Relaxed structures: amorphous Zn48Sn35Ga17 oxide

A learned potential made each cell by melting and quenching, and DFT then relaxed it at 0 K.

A cell of the glass, with its volume free (Ga6O56Sn14Zn19), relaxed in r2SCAN+rVV10:
95
Lattice="10.5278 0 0 0 10.5278 0 0 0 10.5278" pbc="T T T"
Ga 0.739 6.688 0.046
O 8.608 9.164 0.031
Zn 8.176 2.888 0.397
O 1.682 2.328 0.542
O 5.745 10.106 0.467
Sn 5.911 5.532 0.738
Zn 8.652 7.459 0.876
O 0.514 8.253 0.989
Ga 4.784 8.579 1.063
Sn 7.67 0.004 1.152
Zn 2.708 4.099 1.153
Zn 5.261 2.243 1.295
O 9.791 0.478 1.533
O 9.619 3.662 1.469
O 4.607 4.177 1.671
O 7.142 1.836 1.885
O 5.216 7.018 2.013
Sn 0.316 2.257 2.142
O 3.628 9.292 2.344
O 7.03 4.855 2.354
Zn 0.507 9.705 2.409
O 4.394 1.49 2.784
O 1.815 3.589 2.805
Zn 9.052 4.991 2.773
O 8.684 7.11 2.763
O 6.736 9.497 2.831
Zn 6.793 7.514 3.261
O 1.288 0.93 3.424
Sn 5.422 4.651 3.615
Ga 2.766 8.235 3.634
Zn 7.719 2.179 3.716
O 0.302 5.692 3.681
Sn 5.001 10.384 3.663
O 9.6 2.431 3.844
O 0.937 8.505 3.826
Zn 2.934 2.147 3.897
O 3.131 6.518 4.11
Sn 1.959 4.865 4.406
Sn 9.845 7.281 4.447
O 3.824 3.943 4.523
O 5.955 6.296 4.571
O 6.517 3.346 4.719
O 6.572 0.717 4.789
O 4.024 9.078 4.877
O 8.747 5.525 5.122
Sn 0.24 1.46 5.229
O 7.961 8.025 5.233
Zn 7.823 9.909 5.176
O 9.688 10.211 5.221
O 4.009 1.06 5.384
O 1.526 3.063 5.416
Sn 5.59 2.15 6.048
Zn 3.734 6.987 6.025
Zn 9.235 4.012 6.217
Sn 7.189 6.314 6.192
O 0.057 7.693 6.3
O 1.464 0.201 6.383
O 2.235 5.538 6.435
Ga 3.27 10.134 6.443
O 9.454 2.185 6.553
Ga 0.104 9.501 6.713
Zn 2.67 3.614 6.977
O 5.371 6.767 7.011
O 2.886 8.424 7.087
O 4.558 3.359 7.215
O 7.369 4.527 7.304
Ga 0.9 6.427 7.391
O 6.693 1.472 7.545
O 10.225 5.073 7.666
O 3.929 0.341 8.129
O 7.88 6.952 8.072
Zn 8.741 1.538 8.222
O 9.679 10.044 8.207
O 6.375 9.237 8.286
O 1.827 2.749 8.417
Zn 5.667 4.156 8.498
Zn 8.267 8.801 8.603
Sn 8.598 5.106 8.903
O 1.029 7.44 8.897
Sn 5.624 7.423 8.861
Zn 2.53 8.696 8.966
Sn 5.783 0.485 9.074
O 9.333 3.187 9.29
Sn 2.713 1.403 9.507
O 4.851 5.61 9.519
Zn 0.636 3.676 9.66
O 1.751 10.255 9.807
O 7.619 1.101 9.908
O 4.105 8.199 9.931
O 4.622 1.969 10.035
O 7.027 4.268 10.068
Zn 10.484 9.758 10.206
O 9.493 6.039 10.431
O 1.668 5.133 10.51
O 6.816 7.192 10.52

A cell of the glass, with its volume free (Ga8O60Sn14Zn20), relaxed in r2SCAN+rVV10:
102
Lattice="10.7339 0 0 0 10.7339 0 0 0 10.7339" pbc="T T T"
O 6.489 6.771 0.147
O 9.203 7.615 0.073
Sn 5.105 10.093 0.087
O 10.228 2.84 0.172
O 8.511 4.891 0.293
Sn 10.203 0.808 0.629
Ga 0.105 6.934 0.602
O 3.149 9.971 0.737
O 2.772 3.353 0.946
O 0.682 5.101 0.857
O 5.201 1.303 0.997
Zn 7.122 1.909 1.049
Ga 6.785 4.978 1.038
Zn 7.531 8.435 1.004
O 0.187 9.735 1.245
O 3.6 6.578 1.329
Ga 9.761 4.196 1.542
O 8.455 0.593 1.625
O 5.696 9.109 1.768
O 0.988 1.349 2.054
Sn 2.555 5.022 2.065
Ga 2.094 10.605 2.085
O 6.796 3.504 2.202
O 0.545 7.243 2.364
Zn 5.024 7.371 2.391
Zn 4.356 2.161 2.692
O 6.423 6.027 2.758
O 8.404 8.197 2.835
O 9.619 2.867 2.862
O 4.087 4.138 3.008
O 9.409 5.537 2.961
Sn 10.387 8.938 3.053
O 3.464 0.539 3.302
O 1.245 4.191 3.336
Zn 4.975 10.05 3.346
Zn 8.579 1.261 3.429
Ga 0.571 2.47 3.425
O 1.538 9.542 3.499
Ga 8.002 6.457 3.697
Sn 5.872 4.307 3.934
Sn 0.28 5.791 4.147
O 2.274 6.334 4.135
O 4.662 8.172 4.145
Zn 2.721 8.232 4.248
O 9.484 10.311 4.31
O 5.414 2.433 4.392
O 6.43 10.531 4.429
Zn 7.817 9.272 4.473
O 7.578 4.8 4.891
O 10.485 7.659 4.875
Zn 2.528 0.497 5.109
O 1.117 1.908 5.053
O 8.137 1.852 5.185
O 7.545 7.442 5.296
O 5.053 5.612 5.369
O 10.24 4.484 5.608
Ga 5.649 7.355 5.551
Zn 3.204 5.542 5.685
Sn 6.144 1.223 5.809
O 2.396 9.413 5.886
Zn 9.162 0.483 6.325
O 4.156 0.851 6.34
Sn 8.254 3.6 6.359
Sn 0.763 8.397 6.495
Sn 0.685 3.136 6.672
O 2.08 4.534 6.773
Zn 8.722 6.659 6.919
O 2.428 7.165 7.035
O 5.322 8.294 7.047
O 6.554 2.719 7.128
O 7.302 0.043 7.161
O 10.436 9.944 7.155
O 9.637 2.359 7.312
O 1.503 1.497 7.535
O 10.609 6.873 7.47
Zn 3.566 8.702 7.545
O 8.37 4.934 7.934
Sn 3.381 0.99 8.161
Zn 6.618 9.166 8.16
Sn 1.488 5.909 8.343
O 8.034 7.812 8.289
Ga 0.565 0.2 8.554
Zn 6.943 1.307 8.641
O 2.305 9.955 8.553
O 0.503 4.138 8.772
O 5.061 0.344 9.027
O 3.29 2.648 9.202
O 3.114 5.403 9.344
Zn 8.951 3.559 9.382
Zn 9.016 9.029 9.427
O 9.699 0.028 9.536
Zn 8.08 6.36 9.628
O 4.279 8.3 9.708
O 1.16 7.364 9.87
O 7.557 2.378 9.988
O 6.977 9.62 10.147
O 1.208 1.076 10.157
Sn 1.486 3.082 10.199
Sn 4.562 6.362 10.236
Zn 2.343 8.787 10.223
Zn 4.552 2.843 10.638
O 5.367 4.541 10.657

A cell of the glass, with its volume free (Ga6O59Sn15Zn20), relaxed in r2SCAN+rVV10:
100
Lattice="10.7689 0 0 0 10.7689 0 0 0 10.7689" pbc="T T T"
Ga 0.146 3.128 0.036
Sn 5.835 5.771 0.318
Zn 2.152 0.625 0.376
Ga 2.624 5.71 0.489
Zn 5.291 2.255 0.562
O 1.142 9.708 0.653
Zn 9.085 5.971 0.789
Sn 10.224 8.715 0.932
O 6.197 0.31 0.955
O 9.443 4.03 1.058
O 0.949 1.923 1.179
O 1.23 4.764 1.233
O 6.155 3.948 1.348
Sn 2.611 8.561 1.441
O 7.303 6.492 1.586
O 8.658 1.36 1.843
O 3.551 6.791 1.909
O 5.672 8.793 1.904
O 8.655 9.299 2.03
Zn 2.057 3.057 2.233
O 10.243 6.971 2.182
O 4.706 1.809 2.509
Ga 7.295 8.163 2.503
O 3.364 10.172 2.453
Sn 5.3 10.711 2.829
Sn 9.199 2.951 2.906
Ga 0.321 5.315 2.869
O 3.388 4.147 3.02
O 1.282 8.808 3.084
Sn 5.304 3.483 3.344
O 0.412 3.366 3.413
Zn 7.443 5.629 3.619
Zn 8.803 10.638 3.576
O 9.216 4.865 3.682
O 5.527 5.427 3.792
Sn 3.534 6.046 3.817
O 7.261 3.062 3.871
O 6.895 10.604 3.978
O 1.477 6.095 4.101
O 7.28 7.495 4.176
Zn 0.055 7.759 4.222
Sn 2.519 9.82 4.351
O 9.348 1.631 4.546
O 3.558 7.961 4.653
O 4.357 10.657 4.808
O 9.488 9.312 4.904
Zn 0.541 2.161 5.025
O 1.922 0.875 5.057
O 4.847 2.942 5.278
Ga 7.759 2.216 5.475
O 9.81 6.7 5.578
Zn 5.987 10.43 5.747
Zn 9.861 4.816 5.763
Zn 3.643 1.481 5.877
O 3.69 5.704 5.884
Sn 8.215 7.914 5.871
O 1.443 8.906 5.852
Sn 2.666 7.383 6.443
O 0.178 3.362 6.493
Zn 10.615 9.797 6.511
Ga 4.476 4.198 6.592
O 7.01 1.09 6.699
O 8.359 3.565 6.655
O 6.749 9.072 6.776
O 6.974 6.519 6.906
O 2.927 3.525 7.339
O 9.767 0.471 7.514
O 1.328 6.384 7.569
O 9.175 8.518 7.565
Zn 1.252 4.49 7.67
O 4.258 1.253 7.755
Zn 9.824 2.412 7.819
O 5.821 4.005 7.84
O 3.85 8.122 7.825
Zn 8.041 10.276 7.792
Sn 7.605 4.971 7.919
Zn 5.737 7.743 7.868
Zn 5.997 1.979 8.149
O 9.58 5.418 8.153
Sn 10.431 7.232 8.444
O 0.811 8.874 8.532
Sn 2.859 2.239 8.871
Zn 0.067 10.627 9.104
O 1.752 0.649 9.151
Zn 2.589 8.69 9.22
O 1.275 3.561 9.403
O 7.009 10.238 9.442
O 9.453 2.296 9.788
O 6.793 2.156 9.946
O 7.408 5.208 9.912
O 5.861 7.525 9.93
O 9.723 7.319 10.332
O 4.112 5.092 10.422
O 9.532 10.2 10.437
O 3.7 9.522 10.632
O 3.548 2.022 10.703
Zn 7.888 3.527 10.74
O 1.976 7.323 10.663
Sn 5.674 9.379 10.666
Sn 8.087 0.738 10.762

A cell of the glass, with its volume free (Ga8O59Sn14Zn19), relaxed in r2SCAN+rVV10:
100
Lattice="10.7396 0 0 0 10.7396 0 0 0 10.7396" pbc="T T T"
Ga 6.533 4.69 0.133
Zn 6.524 8.859 0.07
Zn 1.601 10.014 0.087
Sn 9.678 1.215 0.628
Zn 9.307 5.599 0.604
O 4.62 8.545 0.582
Zn 4.349 10.637 0.594
O 2.969 3.478 0.746
O 0.591 2.27 0.767
Sn 9.662 8.773 1.011
O 8.091 2.088 1.244
O 0.372 5.204 1.289
O 0.904 8.587 1.354
O 7.8 9.376 1.357
O 7.638 5.068 1.507
O 2.94 6.654 1.506
Zn 2.341 1.745 1.638
Zn 3.587 4.755 1.962
O 2.663 10.547 2.106
O 5.532 0.387 2.169
Zn 4.822 7.404 2.171
O 10.153 10.637 2.197
O 9.792 7.265 2.446
Ga 6.871 1.645 2.491
Sn 1.117 6.617 2.49
O 5.816 3.129 2.754
O 5.047 5.599 2.898
Ga 1.16 9.715 2.919
Ga 6.793 4.69 3.159
Zn 7.31 9.72 3.207
Zn 4.405 10.163 3.365
O 2.154 5.078 3.526
O 5.655 8.583 3.463
O 2.741 2.061 3.701
O 1.554 8.056 3.786
O 7.859 0.848 3.942
O 7.303 6.263 4.034
Ga 8.949 7.086 4.047
Zn 9.889 0.968 4.11
Zn 4.632 2.52 4.127
O 0.064 2.895 4.272
O 7.936 3.625 4.382
Zn 3.819 5.628 4.52
O 0.725 10.667 4.475
O 10.19 5.924 4.737
O 8.204 8.64 4.656
Ga 9.626 4.182 4.898
Ga 2.291 0.683 5.024
Sn 1.867 3.542 4.981
O 3.494 10.09 4.984
Sn 6.154 7.496 5.187
O 3.865 3.917 5.339
Zn 2.748 8.324 5.293
O 4.218 7.133 5.482
O 5.747 2.013 5.611
Sn 7.682 2.133 5.907
O 9.144 0.749 6.289
O 6.138 9.142 6.28
Zn 8.034 9.743 6.261
O 2.24 1.914 6.383
O 1.389 4.877 6.39
Zn 0.295 6.513 6.517
O 9.385 3.419 6.581
O 6.655 6.238 6.687
O 1.487 7.985 6.706
Zn 4.986 3.301 6.89
O 9.503 6.185 7.616
O 6.879 0.341 7.667
O 7.153 3.105 7.75
O 9.26 9.139 7.661
O 3.539 10.219 7.797
Zn 2.513 4.905 7.878
Ga 2.022 9.087 7.995
O 1.03 0.053 8.079
O 4.461 4.739 8.12
Sn 5.461 9.584 8.096
Sn 9.774 0.175 8.236
Sn 8.801 4.43 8.193
Sn 2.684 1.304 8.357
O 4.57 2.053 8.429
Sn 5.744 6.308 8.427
O 4.257 7.714 8.499
Zn 8.729 7.605 8.664
O 1.994 3.129 8.909
O 6.76 8.14 8.996
Sn 6.571 1.657 9.147
O 7.369 5.338 9.318
O 8.773 1.481 9.422
O 2.146 5.642 9.659
O 1.959 8.498 9.703
Zn 4.1 3.557 9.805
O 9.913 4.207 9.854
O 5.778 10.625 9.94
Sn 3.339 7.175 10.31
O 10.261 10.273 10.313
O 2.812 0.71 10.353
O 5.918 3 10.507
Sn 1.118 4.036 10.536
O 5.072 5.859 10.489
O 9.223 7.341 10.487

A cell of the glass, with its volume free (Ga6O59Sn15Zn20), relaxed in r2SCAN+rVV10:
100
Lattice="10.7001 0 0 0 10.7001 0 0 0 10.7001" pbc="T T T"
Sn 10.672 1.62 0.168
O 1.069 10.67 0.348
O 10.363 5.281 0.513
O 8.781 2.856 0.556
O 1.792 7.602 0.581
Zn 5.412 3.617 0.686
Sn 5.553 9.68 0.661
Sn 6.049 6.553 0.771
O 9.899 8.624 1.073
O 1.248 2.704 1.298
O 7.001 8.233 1.484
Sn 8.808 4.625 1.585
O 6.835 4.842 1.558
Zn 7.898 1.363 1.722
O 4.342 6.026 1.665
Zn 0.177 6.837 1.654
O 6.309 0.351 1.943
O 9.706 0.697 1.852
O 4.177 8.993 1.962
O 4.4 2.97 2.242
Sn 2.944 7.409 2.165
Zn 2.536 1.88 2.476
O 1.869 5.667 2.544
Ga 10.33 9.687 2.642
O 9.135 6.274 2.711
Zn 3.586 4.619 2.924
O 7.149 2.559 3.125
O 9.675 3.638 3.195
O 0.765 8.213 3.157
Sn 5.39 1.554 3.316
O 3.611 0.615 3.427
Zn 10.317 1.786 3.426
Zn 0.753 4.5 3.681
O 8.755 9.316 3.677
O 0.698 0.254 3.823
Sn 8.05 7.488 3.788
Zn 4.272 9.424 3.882
O 2.138 3.186 4.02
O 3.252 7.725 4.095
O 6.177 7.119 4.159
Ga 8.259 3.233 4.512
O 8.78 1.332 4.763
O 4.166 4.937 4.807
O 5.776 10.47 4.764
Sn 1.454 7.415 4.943
Zn 7.697 10.402 4.896
O 0.45 5.749 5.084
O 5.088 2.248 5.246
Ga 5.732 5.771 5.322
O 7.103 4.454 5.367
Sn 1.453 0.056 5.639
Sn 3.297 3.365 5.691
O 8.765 7.119 5.667
O 3.242 9.746 5.843
O 9.482 3.397 6.01
Ga 4.525 0.519 6.051
O 0.52 8.928 6.102
O 2.807 1.459 6.163
Zn 9.599 5.291 6.197
Ga 9.213 1.514 6.583
Zn 6.318 3.144 6.592
O 2.53 6.924 6.578
O 8.497 10.148 6.753
O 0.295 1.126 6.933
O 1.868 3.897 7.007
O 5.59 5.945 7.168
Sn 9.446 8.319 7.183
Zn 2.985 8.573 7.327
O 7.571 1.898 7.459
O 4.604 3.285 7.546
Zn 1.502 5.729 7.625
O 5.233 0.383 7.757
O 10.287 6.329 7.796
Ga 1.306 2.399 7.932
O 7.617 7.977 8.136
Zn 7.027 10.326 8.081
Sn 7.027 6.107 8.523
O 8.298 4.486 8.619
Zn 4.151 4.812 8.725
O 2.54 1.357 8.786
O 2.425 8.895 9.037
Sn 4.492 1.825 9.097
O 9.917 8.845 9.078
Sn 8.056 2.602 9.308
Zn 10.092 5.132 9.332
O 2.482 5.608 9.343
O 9.402 1.148 9.362
O 0.439 3.244 9.389
O 5.692 5.342 9.822
Zn 3.222 7.316 9.892
O 6.257 2.369 10.035
O 7.156 10.038 10.047
Zn 2.65 10.542 10.017
O 3.791 3.384 10.228
O 5.06 7.946 10.276
Zn 0.719 8.892 10.26
O 7.943 6.588 10.362
Sn 8.419 8.54 10.432
O 4.388 0.361 10.522
Zn 1.961 4.036 10.614

A cell of the glass, with its volume free (Ga8O60Sn14Zn20), relaxed in r2SCAN+rVV10:
102
Lattice="10.7898 0 0 0 10.7898 0 0 0 10.7898" pbc="T T T"
Zn 5.731 3.947 0.048
Ga 1.952 7.523 0.007
Zn 4.934 7.238 0.091
Sn 3.975 1.384 0.246
Zn 2.661 4.416 0.397
O 9.559 9.928 0.39
O 6.179 5.666 0.746
O 8.44 1.794 0.776
O 8.19 7.423 0.79
O 5.726 2.26 0.958
Zn 0.261 5.575 1.229
O 7.023 10.112 1.211
O 1.127 0.242 1.336
O 2.773 2.642 1.316
O 2.329 5.945 1.451
O 3.983 10.616 1.502
Zn 9.053 3.524 1.592
O 0.199 3.696 1.719
O 1.927 8.438 1.66
Sn 8.682 0.189 2.022
O 4.68 7.627 1.974
Zn 5.427 9.497 2.216
Sn 1.067 2.052 2.269
Ga 2.402 10.128 2.435
Zn 5.714 6.052 2.633
O 10.035 6.301 2.649
Ga 8.734 7.537 2.582
Zn 6.186 2.608 2.904
O 10.121 1.254 3.048
Sn 2.925 7.239 3.045
O 8.297 3.736 3.267
O 9.072 9.279 3.271
O 7.601 1.148 3.548
O 2.047 0.941 3.632
O 7.284 6.844 3.614
O 5.822 4.436 3.844
O 2.976 9.105 3.92
O 5.045 1.591 4.058
O 5.97 9.405 4.086
Zn 0.02 5.454 4.201
O 1.769 6.253 4.348
Sn 9.106 2.275 4.519
O 4.495 6.689 4.482
Ga 3.376 1.683 4.645
O 0.068 3.409 4.576
Sn 7.64 5.024 4.685
Zn 6.287 0.341 4.829
O 2.93 3.447 5.021
Ga 9.37 9.561 5.109
Sn 6.089 7.811 5.226
Zn 4.447 4.742 5.305
O 9.32 5.967 5.352
O 9.143 0.612 5.786
O 8.044 3.381 5.834
Zn 3.345 9.442 5.768
O 0.277 9.473 5.812
Ga 1.332 3.522 5.946
O 8.058 8.582 6.036
O 3.412 0.573 6.212
Zn 2.242 6.479 6.179
O 6.83 6.161 6.269
Zn 0.296 0.472 6.529
O 6.273 0.442 6.785
O 5.065 8.601 6.821
O 1.111 5.056 6.941
O 5.49 3.368 7.008
Sn 8.676 6.896 7.042
O 2.416 8.242 7.027
O 0.644 2.221 7.09
O 3.934 5.702 7.09
Sn 4.717 1.556 7.438
Zn 8.178 0.754 7.507
Zn 7.384 3.787 7.645
O 3.163 2.872 7.742
O 10.579 7.303 7.651
Ga 0.796 8.846 7.742
Zn 3.978 7.48 8.07
O 9.029 5.172 8.207
Zn 6.001 9.649 8.198
Ga 4.423 4.38 8.267
O 10.712 10.419 8.288
O 7.936 2.266 8.693
Sn 0.188 5.558 8.663
Sn 1.599 2.389 8.87
O 8.087 7.505 8.94
O 7.642 10.434 9.03
O 6.363 4.831 9.061
O 5.152 0.989 9.352
O 1.27 4.186 9.643
O 1.467 8.924 9.636
O 2.481 0.813 9.728
O 3.405 6.855 9.792
Zn 9.29 2.765 9.91
O 5.854 8.587 9.887
O 0.076 1.764 10.023
O 4.02 3.722 9.994
Sn 7.742 5.905 10.14
Zn 6.994 1.258 10.235
Sn 0.504 10.567 10.259
O 0.348 6.576 10.372
Sn 7.808 9.029 10.412
O 9.018 4.541 10.76
